Relaxed structures: F-43m ZnS(110) on Pna21 CdP2(100)

4 cells of ZnS(110) on 3 of CdP2(100), with [001] along [010]; the film is strained by +2.1% and +0.6% in the plane and −0.8% along its normal. The learned potential PET-MAD placed the film on the substrate, for up to three pairs of terminations. DFT then relaxed up to 6 Å on each side of the interface, with the rest of the substrate held and the rest of the film rigid, and the same atoms of each slab alone.

The interface (24 Cd, 48 P, 40 S and 40 Zn atoms), relaxed in r2SCAN+rVV10:
152
Lattice="0 5.4024 0 -15.5102 0 0 0 0 50.4" pbc="T T F"
P -10.988 2.498 6.868
P -5.818 2.498 6.868
P -0.648 2.498 6.868
Cd -12.715 0.645 7.153
Cd -7.545 0.645 7.153
Cd -2.375 0.645 7.153
P -12.099 3.843 8.16
P -6.929 3.843 8.16
P -1.759 3.843 8.16
P -14.8 1.497 8.312
P -9.63 1.497 8.312
P -4.46 1.497 8.312
P -13.722 3.017 9.419
P -8.552 3.017 9.419
P -3.382 3.017 9.419
Cd -15.496 4.845 9.759
Cd -10.326 4.845 9.759
Cd -5.156 4.845 9.759
Cd -12.922 2.16 11.652
Cd -7.752 2.16 11.652
Cd -2.582 2.16 11.652
P -11.135 0.318 11.987
P -5.965 0.318 11.987
P -0.795 0.318 11.987
P -12.153 4.176 13.111
P -6.983 4.176 13.111
P -1.813 4.176 13.111
P -14.738 1.226 13.235
P -9.568 1.226 13.235
P -4.398 1.226 13.235
P -13.72 5.085 14.359
P -8.55 5.085 14.359
P -3.38 5.085 14.359
Cd -15.507 3.242 14.694
Cd -10.337 3.242 14.694
Cd -5.167 3.242 14.694
Cd -12.922 0.541 16.612
Cd -7.752 0.541 16.612
Cd -2.582 0.541 16.612
P -11.135 2.384 16.947
P -5.965 2.384 16.947
P -0.795 2.384 16.947
P -12.153 3.927 18.07
P -6.983 3.927 18.07
P -1.813 3.927 18.07
P -14.738 1.475 18.195
P -9.568 1.475 18.195
P -4.398 1.475 18.195
P -13.72 3.019 19.319
P -8.55 3.019 19.319
P -3.38 3.019 19.319
Cd -15.507 4.861 19.654
Cd -10.337 4.861 19.654
Cd -5.167 4.861 19.654
Cd -7.746 2.152 21.517
Cd -12.937 2.16 21.554
Cd -2.509 2.194 21.624
P -11.153 0.323 21.843
P -5.997 0.323 21.837
P -0.751 0.281 22.026
P -7.075 4.219 22.946
P -9.567 1.237 23.039
P -12.162 4.197 22.994
P -4.395 1.167 23.073
P -14.663 1.256 23.207
P -1.806 4.199 23.235
P -8.568 5.156 24.255
Cd -5.298 3.162 24.402
Cd -10.289 3.268 24.425
P -3.567 5.051 24.361
P -13.505 5.21 24.396
Cd -15.343 3.326 24.625
Zn -12.345 0.792 26.338
Zn -8.159 0.795 26.358
S -2.285 2.315 26.447
Zn -4.012 0.775 26.482
S -6.123 1.988 26.502
S -10.268 1.965 26.567
S -14.123 2.257 26.681
Zn -0.514 1.122 27.092
Zn -6.24 3.449 28.308
Zn -10.158 3.473 28.335
S -8.188 4.782 28.268
S -12.071 4.865 28.309
Zn -2.421 3.491 28.412
S -4.309 4.819 28.359
Zn -13.961 3.583 28.531
S -0.46 4.8 28.506
Zn -8.183 0.749 30.199
Zn -12.027 0.793 30.241
S -6.264 2.121 30.247
Zn -4.342 0.786 30.252
Zn -0.444 0.842 30.34
S -13.987 2.106 30.315
S -10.108 2.126 30.256
S -2.395 2.112 30.287
Zn -14.004 3.496 32.148
Zn -10.127 3.496 32.148
Zn -6.249 3.496 32.148
Zn -2.372 3.496 32.148
S -12.066 4.822 32.148
S -8.188 4.822 32.148
S -4.311 4.822 32.148
S -0.433 4.822 32.148
Zn -12.066 0.795 34.033
Zn -8.188 0.795 34.033
Zn -4.311 0.795 34.033
Zn -0.433 0.795 34.033
S -14.005 2.12 34.033
S -10.127 2.12 34.033
S -6.249 2.12 34.033
S -2.372 2.12 34.033
Zn -14.004 3.496 35.917
Zn -10.127 3.496 35.917
Zn -6.249 3.496 35.917
Zn -2.372 3.496 35.917
S -12.066 4.822 35.917
S -8.188 4.822 35.917
S -4.311 4.822 35.917
S -0.433 4.822 35.917
Zn -12.066 0.795 37.801
Zn -8.188 0.795 37.801
Zn -4.311 0.795 37.801
Zn -0.433 0.795 37.801
S -14.005 2.12 37.801
S -10.127 2.12 37.801
S -6.249 2.12 37.801
S -2.372 2.12 37.801
Zn -14.003 3.504 39.66
Zn -10.125 3.504 39.66
Zn -6.248 3.504 39.66
Zn -2.37 3.504 39.66
S -12.064 4.838 39.703
S -8.186 4.838 39.703
S -4.309 4.838 39.703
S -0.431 4.838 39.703
Zn -12.064 0.796 41.642
Zn -8.186 0.796 41.642
Zn -4.309 0.796 41.642
Zn -0.431 0.796 41.642
S -14.003 2.122 41.558
S -10.126 2.122 41.558
S -6.248 2.122 41.558
S -2.37 2.122 41.558
Zn -14.006 3.88 43.01
Zn -10.129 3.88 43.01
Zn -6.251 3.88 43.01
Zn -2.374 3.88 43.01
S -12.066 4.904 43.554
S -8.189 4.904 43.554
S -4.311 4.904 43.554
S -0.434 4.904 43.554

The strained slab of F-43m ZnS(110) alone (40 S and 40 Zn atoms), relaxed in r2SCAN+rVV10:
80
Lattice="0 5.4024 0 -15.5102 0 0 0 0 30.24" pbc="T T F"
S -13.999 2.2 6.54
S -10.12 2.199 6.541
S -6.243 2.198 6.542
S -2.367 2.2 6.541
Zn -12.061 1.178 7.085
Zn -8.183 1.176 7.085
Zn -4.306 1.176 7.085
Zn -0.429 1.178 7.085
Zn -13.996 3.496 8.452
Zn -10.119 3.495 8.454
Zn -6.241 3.495 8.454
Zn -2.363 3.495 8.454
S -12.058 4.822 8.54
S -8.181 4.82 8.541
S -4.303 4.82 8.541
S -0.425 4.822 8.54
Zn -12.058 0.803 10.435
Zn -8.181 0.803 10.435
Zn -4.303 0.803 10.435
Zn -0.425 0.804 10.435
S -13.997 2.137 10.394
S -10.119 2.136 10.395
S -6.242 2.135 10.395
S -2.364 2.136 10.395
Zn -13.998 3.492 12.295
Zn -10.12 3.492 12.295
Zn -6.243 3.492 12.295
Zn -2.365 3.492 12.295
S -12.059 4.817 12.295
S -8.182 4.817 12.295
S -4.304 4.817 12.295
S -0.426 4.817 12.295
Zn -12.059 0.79 14.179
Zn -8.181 0.79 14.179
Zn -4.304 0.79 14.179
Zn -0.426 0.79 14.179
S -13.998 2.116 14.179
S -10.12 2.116 14.179
S -6.243 2.116 14.179
S -2.365 2.116 14.179
Zn -13.998 3.492 16.063
Zn -10.12 3.492 16.063
Zn -6.243 3.492 16.063
Zn -2.365 3.492 16.063
S -12.059 4.817 16.063
S -8.182 4.817 16.063
S -4.304 4.817 16.063
S -0.426 4.817 16.063
Zn -12.059 0.79 17.948
Zn -8.181 0.79 17.948
Zn -4.304 0.79 17.948
Zn -0.426 0.79 17.948
S -13.998 2.116 17.948
S -10.12 2.116 17.948
S -6.243 2.116 17.948
S -2.365 2.116 17.948
Zn -13.996 3.5 19.806
Zn -10.119 3.5 19.806
Zn -6.241 3.5 19.806
Zn -2.364 3.5 19.806
S -12.057 4.834 19.849
S -8.18 4.834 19.849
S -4.302 4.834 19.849
S -0.425 4.834 19.849
S -13.996 2.118 21.704
S -10.119 2.118 21.704
S -6.241 2.118 21.704
S -2.364 2.118 21.704
Zn -12.057 0.792 21.789
Zn -8.179 0.792 21.789
Zn -4.302 0.792 21.789
Zn -0.424 0.792 21.789
Zn -14 3.876 23.156
Zn -10.122 3.876 23.156
Zn -6.245 3.876 23.156
Zn -2.367 3.876 23.156
S -12.06 4.899 23.7
S -8.182 4.899 23.7
S -4.304 4.899 23.7
S -0.427 4.899 23.7
